Relaxed structures: Nb3Tc on amorphous HfO2

The learned potential PET-MAD made the oxide and the electrode by melting and quenching. DFT then relaxed the atoms toward forces of 0.1 eV/Å.

A periodic stack of oxide and electrode (Hf42Nb53O84Tc18), relaxed in r2SCAN:
197
Lattice="10.5 0 0 0 10.5 0 0 0 26.4216" pbc="T T T"
Hf 5.662 3.81 0.047
Hf 0.498 1.32 0.102
Hf 10.219 8.638 0.445
Hf 7.601 1.066 0.486
Hf 1.941 4.337 0.477
O 7.498 5.092 0.624
O 9.384 10.463 0.64
O 9.259 2.46 0.747
O 1.387 10.097 0.892
O 10.367 4.932 1.046
O 5.819 2.012 1.258
O 1.291 7.739 1.49
O 3.872 9.482 1.635
O 1.207 2.598 1.746
O 6.546 7.257 1.699
O 6.883 10.117 1.792
O 5.274 4.624 1.922
O 9.346 7.649 1.994
O 2.215 5.36 2.109
Hf 9.681 3.479 2.536
Hf 7.033 5.473 2.66
O 3.729 1.6 2.796
Hf 0.554 6.305 2.752
Hf 2.124 9.214 2.771
O 7.599 3.329 2.878
Hf 7.747 8.59 2.931
Hf 5.149 10.475 2.905
Hf 5.19 3.026 3.132
O 9.1 5.334 3.313
O 1.303 0.366 3.596
Hf 2.049 2.399 3.667
O 9.481 1.909 3.822
O 0.743 4.063 3.911
O 9.126 9.532 4.017
O 6.084 1.44 4.061
O 7.346 6.919 4.085
O 1.34 7.778 4.093
O 6.084 9.099 4.054
O 3.658 9.567 4.133
O 3.71 3.449 4.522
O 6.198 4.484 4.54
Hf 10.226 0.365 4.917
Hf 7.681 2.407 4.87
Hf 8.394 5.868 5.418
O 1.236 2.098 5.576
Hf 4.75 8.696 5.607
O 8.85 3.851 5.734
O 10.452 6.089 5.674
O 4.531 6.629 5.802
O 8.482 0.876 5.963
Hf 4.646 4.655 6.074
Hf 0.463 4.055 6.183
Hf 1.027 7.842 6.315
O 6.379 2.736 6.543
O 8.248 7.554 6.534
O 2.877 8.706 6.537
O 10.364 9.484 6.504
O 6.068 9.933 6.544
O 2.507 4.37 6.6
Hf 8.067 9.572 6.938
Nb 2.89 2.211 7.13
Nb 5.572 1.2 7.695
Tc 3.765 7.143 7.846
Nb 7.597 3.717 7.943
Nb 9.108 6.514 8.178
Nb 3.022 9.877 8.413
Tc 1.157 1.877 8.714
Nb 2.326 4.776 8.745
Tc 9.135 1.688 8.819
Nb 0.037 9.691 8.839
Tc 10.17 4.292 8.891
Tc 1.015 7.227 9.018
Nb 5.638 7.791 9.082
Nb 5.102 4.994 9.436
Tc 7.318 10.357 9.397
Nb 3.864 2.397 9.813
Tc 6.609 2.375 9.915
Nb 8.596 8.173 10.15
Tc 4.71 0.022 10.339
Nb 7.722 5.308 10.454
Tc 1.933 0.284 10.643
Nb 3.166 7.418 10.647
Tc 1.265 3.088 10.853
Nb 0.155 5.742 10.976
Tc 9.105 3.051 11.077
Nb 8.947 0.478 11.164
Tc 3.152 4.818 11.577
Nb 6.079 8.968 11.639
Nb 0.69 8.866 11.715
Nb 5.708 6.298 12.1
Nb 5.944 3.635 12.207
Tc 6.152 1.064 12.512
Nb 3.456 2.157 12.531
Nb 8.669 7.602 12.693
Nb 3.51 10.039 12.946
Nb 0.664 1.057 12.972
Tc 8.602 5.073 13.028
Nb 0.782 3.584 13.383
Nb 0.925 6.334 13.355
Nb 3.584 7.422 13.491
Nb 8.225 2.546 13.676
Nb 8.617 10.189 13.794
Nb 3.683 4.781 14.17
Nb 6.203 8.567 14.249
Nb 0.944 9.223 14.453
Nb 6.693 5.59 14.778
Tc 5.19 2.952 14.915
Nb 5.75 0.587 15.177
Nb 2.615 1.528 15.177
Nb 9.633 4.705 15.378
Nb 9.11 7.572 15.375
Nb 10.255 1.684 15.733
Nb 1.707 6.763 15.693
Nb 3.577 9.287 15.881
Tc 8.389 10.38 16.224
Tc 4.519 6.807 16.317
Nb 1.945 4.034 16.421
Nb 7.429 2.859 16.453
Nb 6.65 8.371 16.778
Nb 5.047 4.573 17.224
Nb 1.142 9.538 17.158
Nb 4.342 1.601 17.343
Nb 7.804 5.606 17.426
Nb 0.012 6.387 17.735
Nb 1.46 2.178 18.139
Nb 9.533 3.479 18.112
Nb 2.785 7.307 18.217
Tc 8.707 8.263 18.203
Nb 6.794 0.637 18.333
Nb 9.743 0.319 18.463
Nb 4.556 9.447 18.559
O 6.295 5.282 18.939
O 1.101 6.563 19.548
Hf 6.425 7.242 19.794
O 4.302 7.493 19.947
O 8.964 3.763 20.094
O 2.058 2.178 20.18
O 6.15 9.752 20.158
O 7.011 1.625 20.274
Hf 6.926 3.766 20.31
O 8.218 8.211 20.318
O 3.651 10.298 20.314
Hf 1.686 0.095 20.379
O 9.981 10.183 20.445
Hf 0.23 4.847 20.514
Hf 10.307 7.96 20.53
O 4.824 3.199 20.614
Hf 5.084 1.062 20.944
Hf 7.944 10.194 21.222
O 1.747 8.633 21.272
O 2.279 5.271 21.389
O 6.615 5.863 21.362
Hf 3.013 3.337 21.501
O 9.905 6.201 21.603
Hf 3.265 7.234 21.656
O 0.547 3.587 22.174
O 7.004 3.545 22.343
O 1.257 0.486 22.35
O 3.785 1.681 22.443
O 8.754 1.159 22.451
O 10.018 8.508 22.55
O 6.214 0.543 22.567
O 7.677 9.031 22.875
O 4.259 5.909 23.003
O 4.278 8.484 22.951
Hf 10.431 1.86 23.156
Hf 6.178 5.258 23.263
O 1.944 7.093 23.297
O 2.636 3.614 23.537
Hf 1.106 9.198 23.496
Hf 1.289 5.179 23.615
Hf 7.259 2.063 23.772
Hf 8.829 7.429 23.899
Hf 5.936 9.381 23.918
O 6.522 7.315 23.979
O 9.059 2.939 24.155
O 5.457 3.267 24.29
Hf 3.711 2.208 24.475
O 10.093 5.67 24.476
O 0.216 0.5 24.647
O 7.727 5.416 24.576
Hf 3.717 7.035 24.681
O 4.628 0.372 24.813
O 10.481 8.279 24.917
O 2.51 8.762 25.025
O 7.212 0.34 25.089
O 2.32 5.69 25.392
O 0.664 3.331 25.496
O 5.129 5.656 25.542
O 2.45 1.235 25.74
Hf 9.115 4.25 25.728
O 5.033 8.383 25.702
O 7.321 2.84 25.764
O 8.326 7.936 25.832
Hf 6.656 6.901 26.155
Hf 3.408 10.007 26.184
O 3.682 3.392 26.298

A periodic stack of oxide and electrode (Hf42Nb53O84Tc18), relaxed in r2SCAN:
197
Lattice="10.5 0 0 0 10.5 0 0 0 26.3334" pbc="T T T"
O 9.887 0.048 0.046
O 6.952 0.635 0.04
Hf 2.921 1.871 0.138
O 4.07 3.63 0.215
O 8.528 3.229 0.403
O 1.475 5.781 0.376
O 4.555 8.325 0.414
Hf 6.502 2.729 0.67
Hf 5.981 6.833 0.747
Hf 5.345 10.128 0.792
O 9.566 5.416 1.147
O 1.593 8.379 1.131
O 4.095 6.081 1.151
O 6.943 8.78 1.212
O 9.58 8.281 1.322
O 4.789 1.58 1.452
Hf 10.448 3.525 1.518
O 2.219 0.49 1.608
O 2.123 3.05 1.847
Hf 0.282 10.027 1.786
Hf 0.443 6.768 2.067
Hf 3.742 4.378 2.232
O 10.371 1.651 2.342
O 5.748 3.986 2.309
O 6.931 6.43 2.446
O 7.151 1.846 2.503
O 4.944 9.944 2.766
Hf 8.043 8.256 2.912
O 0.77 4.866 2.992
O 9.027 10.098 3.011
Hf 2.045 1.58 3.434
Hf 5.372 1.452 3.546
O 1.893 7.425 3.48
O 8.919 3.611 3.584
O 9.439 6.993 3.626
Hf 3.233 9.123 3.644
Hf 7.133 4.657 3.719
Hf 8.688 1.463 3.807
O 3.724 2.776 3.783
O 1.208 10.106 3.808
O 3.599 5.249 4.011
O 4.375 7.711 4.398
O 3.576 0.509 4.536
O 6.844 0.724 4.69
O 0.769 2.355 4.694
O 7.162 8.438 4.669
O 5.996 3.4 4.845
Hf 0.334 4.227 4.833
O 7.059 5.97 5.177
Hf 2.658 6.701 5.325
Hf 4.184 3.916 5.622
Hf 8.844 7.099 5.744
O 2.674 8.911 5.708
O 9.259 9.137 5.697
O 8.989 1.267 5.832
O 9.419 5.086 5.85
O 2.002 4.75 5.936
O 0.541 7.354 5.914
Hf 5.693 7.422 5.906
Hf 0.698 9.535 5.912
O 4.546 5.77 6.311
Hf 7.535 10.096 6.264
O 5.479 9.598 6.476
Hf 3.656 0.256 6.811
O 3.833 2.29 6.782
O 1.595 0.519 6.871
O 7.38 7.861 7.136
Nb 9.136 1.82 7.835
Nb 9.481 4.747 7.853
Tc 3.026 8.166 7.857
Nb 1.925 5.01 8.087
Nb 0.544 7.319 8.079
Tc 7.04 3.537 8.188
Nb 5.4 8.69 8.528
Tc 4.416 5.847 8.556
Nb 3.53 2.764 8.905
Nb 7.89 6.808 8.925
Tc 8.498 10.257 8.942
Nb 1.349 0.103 8.979
Tc 0.53 3.192 9.433
Nb 6.583 1.465 9.646
Tc 5.817 4.563 10.104
Nb 8.489 3.844 10.197
Nb 2.665 7.553 10.207
Nb 9.941 8.517 10.279
Nb 4.038 10.305 10.278
Nb 0.247 5.882 10.444
Tc 2.968 4.628 10.849
Nb 7.037 9.026 10.758
Nb 9.391 1.005 11.011
Tc 1.856 1.842 10.961
Nb 5.208 6.872 11.13
Nb 4.665 2.52 11.481
Nb 7.931 6.196 11.75
Nb 1.45 9.769 11.802
Nb 0.043 3.954 12.258
Nb 6.186 0.263 12.524
Nb 7.585 2.901 12.498
Tc 9.096 9.294 12.594
Nb 2.489 6.248 12.821
Nb 4.045 8.755 12.916
Nb 10.239 7.088 13.138
Tc 3.287 0.687 13.235
Nb 2.696 3.377 13.204
Nb 5.23 5.141 13.156
Tc 0.246 1.489 13.322
Nb 6.982 8.024 13.867
Nb 5.584 2.377 14.204
Nb 8.109 5.356 14.276
Nb 8.288 0.335 14.428
Nb 0.837 9.644 14.42
Nb 0.529 5.033 14.982
Nb 9.381 2.924 15.09
Tc 1.908 7.257 15.26
Nb 4.5 7.362 15.343
Nb 1.889 2.05 15.402
Nb 5.551 10.118 15.416
Tc 3.061 4.756 15.599
Tc 3.065 9.838 15.613
Nb 9.539 7.868 15.804
Nb 5.68 4.757 15.886
Tc 7.212 2.179 16.259
Tc 4.296 1.906 16.509
Nb 10.206 0.548 16.562
Nb 8.643 4.992 16.962
Tc 7.671 9.805 17.012
Tc 0.597 3.484 17.272
Nb 6.856 7.299 17.304
Nb 1.693 8.705 17.34
Nb 0.888 6.044 17.74
Nb 3.846 6.473 17.74
Nb 2.453 0.888 17.965
Nb 3.251 3.779 18.108
Nb 4.684 9.044 18.059
Nb 5.85 0.949 18.27
Nb 8.646 2.103 18.298
Nb 6.383 4.104 18.364
Nb 9.352 8.925 18.472
O 7.728 7.647 19.396
O 6.828 2.28 19.578
O 0.156 6.715 19.611
Hf 8.7 5.859 19.653
Hf 0.753 2.704 19.816
O 1.988 1.08 19.946
O 5.372 9.835 20.022
O 9.479 1.855 20.281
O 7.012 4.896 20.373
O 2.28 3.87 20.492
O 9.179 9.59 20.845
Hf 3.672 0.321 20.858
O 4.439 2.231 20.949
Hf 7.02 8.933 20.881
O 9.985 4.643 20.989
Hf 1.463 5.803 20.99
Hf 6.181 3.314 21.238
O 3.312 6.255 21.577
Hf 9.008 0.949 22.015
O 8.267 7.457 21.995
O 3.239 9.189 22.1
O 7.22 0.04 22.181
O 7.794 2.798 22.321
Hf 3.078 3.16 22.294
O 5.795 7.955 22.273
O 0.815 7.15 22.355
O 2.459 1.289 22.456
Hf 9.968 8.498 22.478
O 4.91 4.059 22.758
Hf 9.283 4.197 22.79
O 1.464 4.492 22.815
O 4.842 0.544 22.985
Hf 3.928 7.405 22.966
O 0.045 10.384 23.065
O 10.17 2.465 23.182
Hf 7.17 7.311 23.739
O 7.787 5.302 23.756
Hf 3.134 10.393 23.832
Hf 6.427 0.707 24.186
O 8.474 0.767 24.272
O 9.086 8.335 24.296
O 3.037 3.143 24.434
O 5.393 6.498 24.431
O 2.951 8.444 24.548
O 10.059 4.873 24.62
Hf 10.418 1.204 24.747
O 3.096 5.85 24.655
Hf 4.886 4.429 24.774
Hf 1.553 4.563 24.847
O 6.607 9.194 24.757
O 6.054 2.644 24.944
O 1.804 0.672 25.15
O 4.279 0.454 25.544
Hf 8.454 5.12 25.835
O 7.701 7.042 25.885
O 0.799 2.878 26.014
Hf 8.324 9.253 25.955
O 6.412 4.842 26.264
Hf 2.848 7.31 26.255

A periodic stack of oxide and electrode (Hf42Nb53O84Tc18), relaxed in r2SCAN:
197
Lattice="10.5 0 0 0 10.5 0 0 0 26.3046" pbc="T T T"
O 0.072 9.49 0.052
O 3.08 7.423 0.266
O 9.242 7.379 0.265
O 7.39 9.29 0.316
Hf 4.756 5.79 0.409
Hf 1.101 0.712 0.451
O 9.492 1.362 0.532
Hf 7.543 3.701 0.496
O 7.027 5.634 0.63
Hf 0.878 7.746 0.638
Hf 4.002 2.89 0.94
O 5.794 1.683 0.998
Hf 7.506 7.547 1.318
O 2.132 9.514 1.427
O 1.415 3.264 1.486
O 5.435 7.416 1.542
Hf 4.064 8.897 1.674
O 4.466 4.64 2.07
O 0.823 0.8 2.413
O 7.712 2.887 2.369
O 0.507 7.77 2.545
Hf 9.322 1.177 2.578
O 9.957 5.32 2.554
O 7.609 0.232 2.926
O 4.05 2.27 2.858
O 4.886 10.247 2.868
O 8.331 8.079 2.981
Hf 6.013 1.5 3.061
Hf 0.771 4.001 3.243
O 3.24 8.364 3.542
Hf 1.214 9.527 3.455
O 2.308 5.362 3.645
O 9.796 2.683 3.764
O 7.574 5.712 3.837
Hf 9.652 6.762 3.954
O 9.836 10.069 3.954
Hf 3.978 4.001 4.054
O 6.005 3.136 4.338
Hf 8.118 3.834 4.416
O 2.071 3.03 4.523
Hf 7.888 9.477 4.643
O 2.483 0.022 4.688
O 4.702 5.859 4.756
O 6.074 8.439 4.775
Hf 2.848 6.858 4.863
Hf 4.478 9.749 4.921
O 6.154 0.534 4.992
O 0.868 7.651 5.027
O 9.883 4.913 5.083
Hf 6.582 6.529 5.411
O 8.435 7.586 5.481
O 8 2.288 5.811
Hf 2.317 1.613 5.936
O 4.058 3.131 6.023
O 7.116 4.667 6.139
O 3.805 8.346 6.214
Hf 5.948 2.186 6.399
O 8.587 10.027 6.447
O 4.239 0.686 6.606
O 0.417 1.284 6.594
Nb 2.753 4.577 7.107
Nb 10.475 4.682 7.076
Nb 0.757 7.14 7.173
Hf 8.964 1.345 7.352
Nb 3.454 7.068 7.868
O 6.878 1.045 7.975
Nb 7.319 4.766 8.149
Nb 9.015 8.801 8.059
Nb 3.598 9.761 8.143
Tc 1.196 10.337 8.184
Tc 0.918 2.474 8.399
Nb 3.467 2.06 8.594
Nb 4.757 4.859 9.068
Nb 9.525 6.217 9.25
Nb 6.335 7.441 9.261
Nb 6.322 2.454 9.486
Nb 1.843 5.144 9.52
Nb 9.449 3.47 9.612
Nb 7.353 10.191 9.613
Nb 1.161 8.261 9.711
Tc 3.71 7.813 10.199
Nb 9.923 0.397 10.332
Nb 2.1 0.483 10.522
Nb 4.796 0.065 10.655
Tc 3.788 3.002 10.852
Nb 7.221 5.119 10.967
Nb 8.932 8.002 10.951
Nb 1.128 3.216 11.439
Nb 4.393 5.721 11.601
Tc 6.338 7.98 11.623
Nb 8.216 2.1 11.678
Tc 9.546 5.02 11.869
Nb 1.39 6.254 11.907
Nb 0.808 9.192 12.516
Nb 5.468 2.996 12.578
Tc 6.232 0.165 12.709
Nb 3.669 8.757 12.692
Tc 8.674 9.862 12.687
Nb 3.194 1.271 12.996
Nb 0.297 1.378 13.264
Tc 2.599 3.975 13.506
Nb 9.207 7.052 13.538
Nb 6.878 5.307 13.684
Tc 4.412 6.007 14.051
Nb 7.641 2.281 14.175
Nb 6.095 8.251 14.195
Nb 0.135 4.239 14.359
Nb 1.758 7.129 14.37
Nb 5.011 0.626 14.975
Tc 10.29 9.217 15.142
Tc 7.738 10.016 15.093
Nb 2.274 10.058 15.069
Nb 2.272 2.437 15.635
Nb 5.229 3.552 15.559
Nb 9.767 1.491 15.695
Tc 8.203 7.395 15.846
Tc 3.896 8.115 15.816
Nb 8.266 4.396 16.107
Nb 2.655 5.259 16.132
Tc 10.448 6.237 16.253
Nb 5.719 6.269 16.508
Nb 6.963 1.516 16.941
Nb 6.167 9.108 16.985
Nb 1.611 7.913 17.139
Tc 0.523 3.632 17.255
Nb 1.079 0.368 17.475
Nb 4.223 1.459 17.587
Tc 3.812 3.998 17.729
Nb 9.139 9.604 17.704
Tc 6.674 3.855 17.897
Nb 8.203 6.911 18.201
Nb 9.156 1.743 18.455
Nb 9.328 4.6 18.708
O 1.779 7.28 19.138
O 1.864 0.221 19.304
Hf 1.862 5.219 19.419
O 9.255 8.348 19.531
O 3.819 5.036 19.596
O 4.294 1.432 19.736
Hf 0.932 8.962 19.95
Hf 5.557 5.894 20.012
Hf 6.289 1.875 20.158
O 6.574 3.939 20.167
O 8.348 1.572 20.396
O 1.587 3.143 20.376
O 5.129 7.822 20.525
O 9.592 4.485 20.735
Hf 8.405 9.983 20.681
Hf 2.514 1.389 20.773
O 6.339 10.445 20.97
Hf 9.174 6.834 21.157
O 7.215 5.983 21.425
O 2.485 9.453 21.391
O 10.327 10.075 21.394
O 0.457 7.636 21.549
Hf 4.65 9.467 21.472
O 1.894 5.29 21.565
O 7.997 8.306 21.943
Hf 7.874 4.062 21.958
Hf 0.589 3.701 22.119
O 4.775 5.764 22.177
O 3.876 0.876 22.268
O 6.496 2.578 22.27
O 1.531 1.893 22.57
O 9.408 5.555 22.881
O 9.327 2.847 22.957
Hf 0.925 9.063 22.986
Hf 3.038 5.483 23.142
Hf 6.35 6.883 23.087
O 5.157 8.673 23.24
O 3.782 3.484 23.64
O 2.454 7.384 23.593
O 6.977 4.808 23.709
O 1.324 4.417 23.887
Hf 2.959 1.472 23.984
Hf 5.716 3.176 24.004
O 10.154 10.412 24.008
O 10.327 7.825 24.212
O 2.43 9.948 24.316
O 7.774 0.116 24.453
O 7.737 7.338 24.53
O 5.003 1.323 24.558
Hf 9.289 1.676 24.579
Hf 9.341 6.036 24.81
O 4.889 6.559 24.754
Hf 3.76 8.354 24.753
Hf 8.919 9.053 25.102
O 0.782 2.099 25.159
O 7.379 2.369 25.25
Hf 6.28 0.402 25.791
O 9.3 4.144 25.79
Hf 1.15 4.069 25.922
O 0.671 5.986 25.955
O 5.513 3.886 26.051
O 3.094 4.534 26.145
O 4.72 9.592 26.141
O 2.945 1.513 26.224

A periodic stack of oxide and electrode (Hf42Nb53O84Tc18), relaxed in r2SCAN:
197
Lattice="10.5 0 0 0 10.5 0 0 0 25.7184" pbc="T T T"
Hf 5.356 2.114 0.181
Hf 5.401 7.018 0.228
Hf 8.607 9.343 0.25
O 1.549 0.193 0.654
O 4.168 0.581 0.902
O 1.176 5.312 0.929
O 1.957 7.965 0.903
O 6.78 8.893 0.852
O 9.735 7.798 1.052
O 1.868 2.709 1.291
O 4.316 8.596 1.307
O 4.432 3.52 1.352
O 6.752 5.859 1.37
O 6.653 1.347 1.543
O 9.064 4.83 1.632
O 3.83 6.083 1.6
O 9.941 2.203 1.752
O 9.178 10.081 2.063
Hf 0.401 3.979 2.204
Hf 5.575 10.045 2.309
Hf 2.404 0.949 2.409
Hf 3.036 7.689 2.695
Hf 8.337 1.424 2.791
Hf 10.131 8.453 2.969
Hf 4.213 4.553 3.056
O 1.424 9.742 3.171
Hf 7.809 5.335 3.262
O 1.122 7.108 3.397
O 4.105 0.541 3.453
O 2.17 4.156 3.549
O 7.933 3.279 3.558
O 8.682 7.138 3.733
O 4.677 8.674 3.681
O 7.055 0.045 3.784
O 5.832 5.465 3.902
O 10.201 4.661 3.98
O 1.601 1.643 4.133
O 3.38 6.314 4.167
O 9.464 1.333 4.612
O 4.385 3.269 4.642
Hf 1.397 5.675 4.835
O 9.737 9.212 4.882
Hf 0.78 0.038 5.21
Hf 4.336 9.875 5.337
O 8.094 5.217 5.424
Hf 2.511 2.882 5.515
Hf 9.157 3.397 5.46
Hf 4.759 6.029 5.728
O 2.412 9.418 5.665
Hf 8.019 0.179 5.786
Hf 8.807 7.205 5.895
O 7.524 2.255 6.048
O 3.761 1.311 6.064
O 0.238 6.628 6.136
O 0.626 3.803 6.156
O 2.92 4.974 6.155
O 4.856 8.01 6.205
O 5.967 0.267 6.296
Hf 5.498 2.417 6.34
O 7.603 8.743 6.346
O 5.548 4.414 6.666
O 1.394 1.237 6.856
Nb 7.234 5.133 7.64
Nb 10.31 5.328 7.807
Nb 6.258 7.892 7.797
Tc 2.288 9.546 7.789
Tc 3.673 7.275 8.011
Tc 8.428 2.223 8.139
Nb 3.656 4.465 8.12
Nb 3.275 1.503 8.225
Nb 0.743 2.846 8.212
Nb 0.01 0.096 8.388
Tc 8.36 9.419 8.353
Nb 5.961 0.237 8.525
Nb 1.278 7.794 9.163
Nb 8.709 6.925 9.324
Tc 5.899 5.998 9.571
Nb 8.532 4.022 9.943
Nb 4.186 8.674 9.87
Nb 5.675 3.282 9.964
Nb 0.771 5.048 10.349
Tc 3.296 5.785 10.288
Nb 7.91 0.975 10.449
Nb 2.915 3.09 10.61
Nb 2.208 0.077 10.676
Tc 5.05 0.795 10.688
Nb 10.469 1.988 10.778
Nb 6.946 8.608 10.852
Nb 9.934 9.474 10.936
Nb 7.16 5.549 11.943
Nb 1.982 7.955 11.927
Tc 4.81 6.761 12.03
Nb 9.656 6.917 11.963
Nb 6.855 2.79 12.595
Tc 4.412 4.194 12.679
Nb 9.602 4.18 12.799
Nb 4.209 9.316 12.803
Tc 6.479 0.192 12.944
Nb 4.042 1.588 12.884
Nb 1.991 5.489 12.887
Tc 9.213 1.49 13.01
Nb 1.576 2.848 13.02
Nb 1.088 0.048 13.21
Nb 8.73 9.344 13.413
Nb 6.562 7.762 13.715
Tc 0.087 7.628 14.326
Tc 2.267 8.581 14.645
Nb 5.942 4.885 14.668
Nb 4.173 6.901 14.755
Nb 8.605 6.232 14.943
Tc 8.202 3.656 15.067
Nb 5.386 2.324 15.169
Nb 7.76 1.003 15.285
Nb 0.03 2.395 15.28
Nb 3.056 3.752 15.284
Nb 0.528 5.109 15.289
Nb 5.215 9.755 15.345
Nb 2.664 0.835 15.409
Tc 8.237 8.925 15.947
Nb 0.098 10.255 15.968
Tc 2.559 6.535 16.624
Nb 6.672 6.912 16.64
Nb 0.083 7.668 16.98
Nb 3.105 9.317 17.207
Tc 9.035 1.694 17.285
Nb 4.424 4.668 17.406
Nb 1.49 2.409 17.464
Nb 6.829 3.24 17.459
Nb 4.49 1.459 17.601
Nb 6.565 10.052 17.63
Nb 9.429 4.539 17.798
Tc 4.703 7.487 17.847
Nb 1.471 5.071 18.166
O 10.314 8.28 18.879
Hf 0.651 10.137 18.941
O 2.614 9.646 19.275
O 0.934 1.697 19.464
O 3.659 4.316 19.515
O 8.627 6.027 19.487
O 6.716 3.947 19.553
O 4.198 1.389 19.707
O 6.798 9.414 19.653
O 9.562 3.677 19.832
Hf 7.059 7.359 19.805
O 4.969 7.626 19.989
Hf 4.534 9.752 20.007
O 1.58 5.964 20.144
Hf 2.618 2.606 20.185
O 9.738 0.044 20.347
Hf 3.567 6.138 20.256
Hf 10.379 7.013 20.417
O 7.824 1.669 20.463
Hf 5.915 2.317 20.501
Hf 9.905 2.027 20.926
Hf 8.069 4.557 20.964
O 8.621 8.159 21.122
Hf 7.935 10.152 21.27
O 0.898 8.414 21.428
O 5.817 0.361 21.479
O 2.26 0.899 21.518
O 6.989 6.216 21.6
O 4.062 2.898 21.907
O 1.185 3.223 21.901
O 3.827 9.148 21.908
O 4.154 5.636 22.044
O 9.67 5.863 22.045
O 6.594 3.464 22.218
O 9.072 3.353 22.417
Hf 1.911 9.648 22.503
O 8.844 0.83 22.619
O 7.085 8.994 22.95
Hf 8.254 7.251 23.085
Hf 2.547 2.054 23.204
Hf 5.02 4.347 23.156
Hf 5.281 9.902 23.268
Hf 0.122 4.423 23.429
O 0.963 0.816 23.768
O 3.477 0.286 23.944
Hf 8.047 2.074 23.907
O 1.617 5.688 24.194
O 1.748 8.579 24.222
O 6.218 1.026 24.29
O 9.462 8.386 24.315
O 3.978 3.049 24.483
O 9.488 5.852 24.538
O 1.468 3.208 24.572
O 6.978 6.519 24.562
O 4.705 8.489 24.594
O 9.459 3.3 24.871
O 4.446 5.535 24.868
O 6.76 3.519 25.04
O 8.969 0.766 25.288
Hf 0.614 7.182 25.271
Hf 0.371 1.655 25.577
Hf 3.042 9.432 25.58
Hf 2.81 4.538 25.69
Hf 8.013 5.016 25.678
